Relaxed structures: I4/mcm V5Si3(110) on Pnma Co2Si(101)

2 cells of V5Si3(110) on 2 of Co2Si(101), with [1-11] along [010]; the film is strained by +5.0% and −4.7% in the plane and +0.1% along its normal. The learned potential PET-MAD placed the film on the substrate, for up to three pairs of terminations. DFT then relaxed up to 6 Å on each side of the interface, with the rest of the substrate held and the rest of the film rigid, and the same atoms of each slab alone.

The interface (48 Co, 48 Si and 40 V atoms), relaxed in r2SCAN+rVV10:
136
Lattice="-7.3186 0 0 -3.6593 -8.4718 0 0 0 38.4" pbc="T T F"
Co -10.063 -6.991 7.176
Co -6.404 -6.991 7.176
Si -8.233 -3.062 7.373
Si -4.574 -3.062 7.373
Co -6.404 -1.773 7.495
Co -2.745 -1.773 7.495
Co -8.232 -8.365 7.552
Co -4.573 -8.365 7.552
Co -6.404 -4.387 7.735
Co -2.745 -4.387 7.735
Si -8.233 -5.903 7.899
Si -4.574 -5.903 7.899
Si -10.062 -8.459 8.909
Si -6.403 -8.459 8.909
Co -4.574 -1.631 9.222
Co -0.915 -1.631 9.222
Co -6.404 -6.109 9.456
Co -2.744 -6.109 9.456
Co -8.234 -4.275 9.51
Co -4.575 -4.275 9.51
Si -6.404 -2.946 9.65
Si -2.744 -2.946 9.65
Co -8.233 -7.759 10.038
Co -4.574 -7.759 10.038
Co -6.404 -1.005 10.909
Co -2.745 -1.005 10.909
Si -8.233 -5.805 11.22
Si -4.574 -5.805 11.22
Co -6.404 -4.488 11.354
Co -2.745 -4.488 11.354
Co -8.234 -2.671 11.411
Co -4.575 -2.671 11.411
Co -10.062 -7.103 11.7
Co -6.403 -7.103 11.7
Si -4.574 -0.37 12.043
Si -0.915 -0.37 12.043
Si -6.402 -2.666 12.792
Si -2.75 -2.67 12.789
Co -8.231 -4.389 13.116
Co -4.577 -4.394 13.121
Co -8.232 -7.008 13.449
Co -4.572 -7.018 13.443
Co -6.403 -0.368 13.425
Co -2.749 -0.375 13.429
Si -6.402 -5.686 13.603
Si -2.747 -5.683 13.599
Co -4.577 -2.057 13.982
Co -0.919 -2.036 13.966
Co -6.399 -3.723 14.807
Co -2.732 -3.727 14.819
Si -4.574 -0.061 15.13
Si -0.919 -0.06 15.171
Co -10.075 -7.2 15.318
Co -6.386 -7.218 15.302
Co -8.227 -5.383 15.342
Co -4.587 -5.391 15.359
Co -6.421 -1.361 15.624
Co -2.748 -1.409 15.626
Si -8.247 -3.066 16.021
Si -4.518 -3.138 16.048
Si -2.769 -5.353 16.697
Si -6.399 -5.455 16.76
Co -8.202 -7.106 17.095
Co -4.61 -7.098 17.182
Co -6.352 -3.073 17.309
Co -4.612 -1.218 17.331
Si -6.397 -8.467 17.392
Si -10.115 -8.304 17.388
Co -0.917 -1.228 17.435
Co -2.751 -3.003 17.573
Co -8.239 -4.68 17.81
Co -4.582 -4.797 17.961
V -6.58 -6.728 19.102
V -9.505 -6.094 19.091
Si -6.599 -4.23 19.246
V -4.503 -2.723 19.161
V -6.916 -1.74 19.163
Si -4.915 -0.003 19.194
V -2.624 -0.958 19.749
V -3.746 -7.855 19.785
V -1.677 -3.451 20.024
V -4.577 -5.276 20.246
V -8.176 -7.45 21.345
Si -5.675 -7.303 21.316
Si -2.471 -5.534 21.448
V -7.289 -5.351 21.398
Si -3.743 -3.011 21.42
Si -0.664 -1.4 21.359
V -5.431 -1.126 21.373
V -6.271 -3.244 21.456
V -3.582 -7.709 22.66
V -1.658 -3.49 22.726
V -2.735 -0.846 22.698
V -4.591 -5.065 22.766
Si -6.808 -4.309 23.611
Si -4.981 -0.046 23.552
V -6.426 -6.833 23.678
V -9.014 -6.016 23.731
V -4.566 -2.555 23.722
V -7.182 -1.754 23.695
Si -4.048 -6.404 24.695
Si -3.135 -4.286 24.674
Si -2.218 -2.168 24.695
Si -1.305 -0.05 24.674
V -9.924 -8.119 25.663
V -5.494 -4.693 25.663
V -8.094 -3.883 25.663
V -3.664 -0.457 25.663
Si -7.71 -6.407 25.796
Si -5.881 -2.172 25.796
V -5.47 -7.149 26.648
V -2.629 -5.659 26.65
V -3.64 -2.913 26.648
V -0.8 -1.423 26.65
Si -3.426 -7.781 27.969
V -8.221 -7.446 28.007
V -7.201 -5.362 28.006
Si -4.676 -5.027 27.969
Si -1.597 -3.545 27.969
V -6.391 -3.21 28.007
V -5.371 -1.126 28.006
Si -2.847 -0.791 27.969
V -5.466 -7.144 29.295
V -2.631 -5.659 29.291
V -3.637 -2.908 29.295
V -0.802 -1.423 29.291
V -9.911 -8.098 30.244
V -5.503 -4.703 30.244
V -8.082 -3.863 30.244
V -3.673 -0.467 30.244
Si -7.71 -6.402 30.29
Si -5.881 -2.166 30.29
Si -4.045 -6.401 31.298
Si -3.139 -4.281 31.301
Si -2.216 -2.165 31.298
Si -1.309 -0.045 31.301

The strained slab of I4/mcm V5Si3(110) alone (24 Si and 40 V atoms), relaxed in r2SCAN+rVV10:
64
Lattice="-7.3186 0 0 -3.6593 -8.4718 0 0 0 25.6" pbc="T T F"
Si -6.791 -4.309 6.679
Si -4.961 -0.073 6.679
V -6.56 -6.881 6.802
V -8.851 -5.974 6.802
V -4.73 -2.645 6.802
V -7.022 -1.738 6.802
V -3.418 -7.698 7.797
V -4.677 -5.159 7.798
V -1.588 -3.462 7.797
V -2.847 -0.923 7.798
V -8.148 -7.496 9.001
Si -5.636 -7.257 8.996
Si -2.459 -5.599 8.996
V -7.264 -5.359 8.999
V -6.319 -3.26 9.001
Si -3.807 -3.021 8.996
Si -0.629 -1.363 8.996
V -5.435 -1.123 8.999
V -3.511 -7.741 10.302
V -4.584 -5.114 10.303
V -1.681 -3.505 10.302
V -2.754 -0.878 10.303
Si -6.792 -4.31 11.199
Si -4.962 -0.074 11.199
V -6.41 -6.835 11.335
V -9.003 -6.02 11.334
V -4.58 -2.599 11.335
V -7.174 -1.784 11.334
Si -4.046 -6.428 12.312
Si -3.133 -4.309 12.291
Si -2.216 -2.192 12.312
Si -1.303 -0.073 12.291
V -9.922 -8.143 13.28
V -5.492 -4.716 13.28
V -8.092 -3.907 13.28
V -3.662 -0.48 13.28
Si -7.708 -6.431 13.413
Si -5.879 -2.195 13.413
V -5.468 -7.173 14.265
V -2.627 -5.683 14.267
V -3.638 -2.937 14.265
V -0.797 -1.447 14.267
Si -3.424 -7.804 15.586
V -8.219 -7.469 15.624
V -7.199 -5.385 15.623
Si -4.674 -5.05 15.586
Si -1.595 -3.568 15.586
V -6.389 -3.233 15.624
V -5.369 -1.149 15.623
Si -2.845 -0.814 15.586
V -5.464 -7.167 16.912
V -2.629 -5.682 16.908
V -3.635 -2.931 16.912
V -0.8 -1.446 16.908
V -9.909 -8.122 17.862
Si -7.708 -6.425 17.907
V -5.501 -4.726 17.861
V -8.079 -3.886 17.862
Si -5.878 -2.189 17.907
V -3.671 -0.49 17.861
Si -4.043 -6.425 18.915
Si -3.136 -4.304 18.918
Si -2.213 -2.189 18.915
Si -1.307 -0.068 18.918

The interface (48 Co, 48 Si and 40 V atoms), relaxed in r2SCAN+rVV10:
136
Lattice="-7.3186 0 0 -3.6593 -8.4718 0 0 0 38.4" pbc="T T F"
Si -6.404 -5.659 7.018
Si -2.745 -5.659 7.018
Co -8.233 -7.325 7.308
Co -4.574 -7.325 7.308
Co -6.399 -3.372 7.627
Co -2.74 -3.372 7.627
Co -4.574 -1.54 7.612
Co -0.915 -1.54 7.612
Si -6.403 -0.246 7.631
Si -2.744 -0.246 7.631
Co -8.234 -5.068 8.118
Co -4.575 -5.068 8.118
Co -10.062 -6.789 8.974
Co -6.403 -6.789 8.974
Si -8.232 -3.08 9.244
Si -4.572 -3.08 9.244
Co -8.232 -8.431 9.434
Co -4.573 -8.431 9.434
Co -6.404 -1.735 9.42
Co -2.745 -1.735 9.42
Co -6.402 -4.376 9.745
Co -2.743 -4.376 9.745
Si -8.232 -6.122 10.126
Si -4.573 -6.122 10.126
Si -10.062 -8.399 10.841
Si -6.403 -8.399 10.841
Co -4.574 -1.666 11.162
Co -0.914 -1.666 11.162
Co -6.404 -6.106 11.479
Co -2.745 -6.106 11.479
Co -8.232 -4.28 11.494
Co -4.573 -4.28 11.494
Si -6.403 -2.961 11.653
Si -2.744 -2.961 11.653
Co -8.233 -7.791 12.002
Co -4.574 -7.791 12.002
Co -6.412 -0.982 12.864
Co -2.745 -0.995 12.872
Si -8.243 -5.815 13.206
Si -4.572 -5.813 13.206
Co -6.404 -4.493 13.37
Co -2.753 -4.483 13.352
Co -8.22 -2.672 13.373
Co -4.587 -2.674 13.355
Co -10.057 -7.101 13.744
Co -6.417 -7.095 13.713
Si -4.593 -0.309 14.024
Si -0.909 -0.359 14.06
Si -6.42 -2.666 14.743
Si -2.718 -2.651 14.7
Co -8.259 -4.47 15.116
Co -4.561 -4.41 15.129
Co -4.591 -6.955 15.405
Co -2.738 -0.335 15.428
Co -8.223 -7.027 15.485
Co -6.425 -0.327 15.512
Si -6.417 -5.689 15.746
Co -4.55 -1.949 15.752
Si -2.728 -5.839 15.928
Co -0.917 -2.08 15.926
Co -2.698 -3.741 16.689
Co -6.5 -3.69 16.763
Si -0.939 -0.06 16.957
Si -4.677 -0.16 17.143
Co -6.47 -7.277 17.373
Co -4.529 -5.365 17.448
Si -4.59 -3.032 17.549
Co -8.304 -5.431 17.584
Co -2.679 -1.45 17.643
Co -10.121 -7.347 17.869
Co -6.645 -1.389 17.866
Si -8.281 -3.177 18.052
Si -5.85 -5.717 19.178
V -3.209 -3.96 19.215
V -5.242 -8.196 19.331
V -7.914 -7.246 19.264
V -6.031 -3.125 19.424
Si -3.91 -1.394 19.448
V -3.388 -6.396 20.028
V -6.124 -0.476 20.135
V -7.929 -4.727 20.175
V -1.579 -2.14 20.256
Si -8.685 -6.883 21.53
V -6.144 -6.658 21.494
V -5.179 -4.559 21.487
Si -2.655 -4.316 21.554
Si -6.825 -2.642 21.61
V -4.304 -2.448 21.602
V -3.347 -0.278 21.566
Si -0.804 -0.039 21.593
V -3.428 -6.396 22.875
V -7.894 -4.82 22.878
V -1.613 -2.151 22.884
V -6.027 -0.575 22.899
Si -5.66 -5.598 23.714
Si -3.817 -1.353 23.764
V -5.28 -8.116 23.888
V -7.878 -7.301 23.859
V -3.446 -3.898 23.869
V -6.042 -3.084 23.892
Si -9.32 -5.602 24.84
Si -7.49 -1.366 24.84
Si -10.233 -7.72 24.861
Si -8.403 -3.484 24.861
V -4.36 -6.008 25.83
V -6.96 -5.199 25.83
V -2.531 -1.773 25.83
V -5.131 -0.963 25.83
Si -6.577 -7.723 25.963
Si -4.747 -3.487 25.963
V -4.336 -8.465 26.814
V -8.814 -6.975 26.817
V -2.506 -4.229 26.814
V -6.984 -2.739 26.817
Si -3.542 -6.343 28.135
Si -7.781 -4.861 28.136
Si -1.713 -2.107 28.135
Si -5.952 -0.625 28.136
V -6.067 -6.677 28.173
V -5.258 -4.525 28.174
V -4.237 -2.442 28.173
V -3.428 -0.289 28.174
V -4.333 -8.459 29.462
V -8.816 -6.974 29.458
V -2.503 -4.223 29.462
V -6.987 -2.738 29.458
V -4.369 -6.019 30.411
V -6.948 -5.178 30.411
V -2.54 -1.783 30.411
V -5.118 -0.942 30.411
Si -6.576 -7.717 30.456
Si -4.747 -3.481 30.456
Si -10.23 -7.717 31.464
Si -9.323 -5.596 31.468
Si -8.4 -3.481 31.464
Si -7.494 -1.361 31.468

The interface (48 Co, 48 Si and 40 V atoms), relaxed in r2SCAN+rVV10:
136
Lattice="-7.3186 0 0 -3.6593 -8.4718 0 0 0 38.4" pbc="T T F"
Co -10.063 -6.991 7.089
Co -6.404 -6.991 7.089
Si -8.233 -3.062 7.286
Si -4.574 -3.062 7.286
Co -6.404 -1.773 7.407
Co -2.745 -1.773 7.407
Co -8.232 -8.365 7.465
Co -4.573 -8.365 7.465
Co -6.404 -4.387 7.647
Co -2.745 -4.387 7.647
Si -8.233 -5.903 7.812
Si -4.574 -5.903 7.812
Si -10.062 -8.459 8.821
Si -6.403 -8.459 8.821
Co -4.574 -1.631 9.134
Co -0.915 -1.631 9.134
Co -6.404 -6.109 9.368
Co -2.744 -6.109 9.368
Co -8.234 -4.275 9.422
Co -4.575 -4.275 9.422
Si -6.404 -2.946 9.563
Si -2.744 -2.946 9.563
Co -8.233 -7.759 9.95
Co -4.574 -7.759 9.95
Co -6.404 -1.005 10.821
Co -2.745 -1.005 10.821
Si -8.233 -5.805 11.132
Si -4.574 -5.805 11.132
Co -6.404 -4.488 11.266
Co -2.745 -4.488 11.266
Co -8.234 -2.671 11.324
Co -4.575 -2.671 11.324
Co -10.062 -7.103 11.613
Co -6.403 -7.103 11.613
Si -4.574 -0.37 11.956
Si -0.915 -0.37 11.956
Si -6.392 -2.671 12.704
Si -2.763 -2.687 12.71
Co -8.243 -4.403 13.041
Co -4.575 -4.397 13.044
Co -8.253 -7.009 13.348
Co -4.574 -6.993 13.333
Co -6.402 -0.371 13.342
Co -2.753 -0.365 13.34
Si -6.417 -5.696 13.516
Si -2.752 -5.672 13.536
Co -0.927 -2.047 13.829
Co -4.572 -2.047 13.922
Co -6.399 -3.742 14.721
Co -2.747 -3.712 14.756
Si -0.92 -0.059 14.986
Si -4.558 -0.041 15.041
Co -10.043 -7.215 15.242
Co -6.444 -7.177 15.209
Co -8.279 -5.434 15.287
Co -4.601 -5.413 15.297
Co -6.462 -1.42 15.505
Co -2.671 -1.324 15.553
Si -4.585 -3.201 15.937
Si -8.197 -3.079 15.859
Si -6.457 -5.362 16.645
Si -2.854 -5.526 16.753
Co -4.644 -7.292 16.917
Co -4.636 -1.227 17.035
Si -10.037 -8.319 17.271
Co -2.725 -2.987 17.276
Co -0.819 -1.333 17.346
Co -6.385 -3.09 17.45
Co -7.98 -7.144 17.519
Co -8.374 -4.604 17.605
Co -4.651 -4.891 17.941
Si -2.807 -0.476 17.948
Si -5.833 -6.73 18.617
Si -4.395 -2.785 18.583
Si -7.738 -2.623 19.271
V -4.291 -8.465 19.382
Si -9.414 -6.79 19.403
V -2.566 -4.306 19.419
V -5.56 -0.848 19.38
V -7.314 -5.133 19.479
V -2.627 -1.837 20.233
V -7.249 -7.771 20.322
V -4.351 -6.02 20.412
V -5.56 -3.528 20.45
V -8.175 -3.662 21.612
V -7.205 -1.562 21.588
Si -4.693 -1.311 21.637
Si -5.184 -8.161 21.683
V -9.977 -7.889 21.663
V -9.032 -5.779 21.663
Si -6.517 -5.562 21.715
Si -3.385 -3.915 21.686
V -7.298 -7.611 23.009
V -4.407 -6.046 22.992
V -5.482 -3.357 23.001
V -2.617 -1.784 22.952
Si -7.712 -2.593 23.822
Si -9.52 -6.833 23.863
V -7.313 -5.117 24.002
V -2.583 -4.294 23.988
V -5.476 -0.883 23.968
V -0.752 -0.071 23.994
Si -5.86 -6.826 24.949
Si -4.031 -2.59 24.949
Si -4.944 -4.709 24.97
Si -3.114 -0.473 24.97
V -8.219 -7.233 25.939
V -3.501 -6.424 25.939
V -6.39 -2.997 25.939
V -1.671 -2.188 25.939
Si -8.608 -4.713 26.073
Si -6.778 -0.477 26.073
V -5.351 -8.166 26.935
V -6.37 -5.486 26.932
V -3.522 -3.931 26.935
V -4.54 -1.25 26.932
Si -7.436 -7.638 28.249
Si -4.288 -6.016 28.249
Si -5.606 -3.402 28.249
Si -2.459 -1.781 28.249
V -9.947 -7.892 28.272
V -9.097 -5.761 28.277
V -8.117 -3.656 28.272
V -7.267 -1.525 28.277
V -6.401 -5.564 29.549
V -4.571 -1.329 29.549
V -5.318 -8.089 29.551
V -3.488 -3.853 29.551
V -8.303 -7.293 30.498
V -3.416 -6.349 30.499
Si -8.603 -4.704 30.548
V -6.473 -3.057 30.498
V -1.586 -2.113 30.499
Si -6.773 -0.468 30.548
Si -4.948 -4.704 31.386
Si -3.118 -0.468 31.386

The strained slab of I4/mcm V5Si3(110) alone (24 Si and 40 V atoms), relaxed in r2SCAN+rVV10:
64
Lattice="-7.3186 0 0 -3.6593 -8.4718 0 0 0 25.92" pbc="T T F"
Si -5.903 -6.869 6.512
Si -4.074 -2.633 6.514
Si -9.559 -6.863 7.345
Si -7.73 -2.628 7.346
V -7.408 -5.223 7.423
V -2.56 -4.269 7.424
V -5.579 -0.986 7.423
V -0.73 -0.033 7.424
V -7.36 -7.733 8.334
V -4.443 -5.999 8.331
V -5.531 -3.498 8.335
V -2.613 -1.763 8.331
Si -5.235 -8.153 9.658
V -10.03 -7.921 9.657
V -9.09 -5.807 9.658
Si -6.568 -5.577 9.658
Si -3.405 -3.917 9.658
V -8.201 -3.686 9.657
V -7.26 -1.571 9.658
Si -4.738 -1.34 9.658
V -7.334 -7.655 10.985
V -4.468 -6.072 10.983
V -5.505 -3.419 10.985
V -2.638 -1.836 10.983
Si -9.56 -6.863 11.855
Si -7.731 -2.627 11.855
V -7.346 -5.16 11.973
V -2.627 -4.331 11.972
V -5.516 -0.924 11.973
V -0.797 -0.095 11.972
Si -5.901 -6.864 12.945
Si -4.072 -2.628 12.945
Si -4.985 -4.746 12.966
Si -3.155 -0.51 12.966
V -8.26 -7.271 13.935
V -3.542 -6.461 13.935
V -6.431 -3.035 13.935
V -1.712 -2.225 13.935
Si -8.649 -4.751 14.069
Si -6.819 -0.515 14.069
V -5.392 -8.204 14.931
V -6.411 -5.523 14.928
V -3.562 -3.968 14.931
V -4.581 -1.287 14.928
Si -7.476 -7.676 16.245
Si -4.329 -6.054 16.245
Si -5.647 -3.44 16.245
Si -2.5 -1.818 16.245
V -9.988 -7.93 16.269
V -9.138 -5.798 16.273
V -8.158 -3.694 16.269
V -7.308 -1.563 16.273
V -5.359 -8.126 17.547
V -6.442 -5.602 17.546
V -3.529 -3.89 17.547
V -4.612 -1.366 17.546
V -8.344 -7.331 18.494
V -3.457 -6.387 18.495
Si -8.644 -4.742 18.544
V -6.514 -3.095 18.494
V -1.627 -2.151 18.495
Si -6.814 -0.506 18.544
Si -4.989 -4.742 19.382
Si -3.159 -0.506 19.382
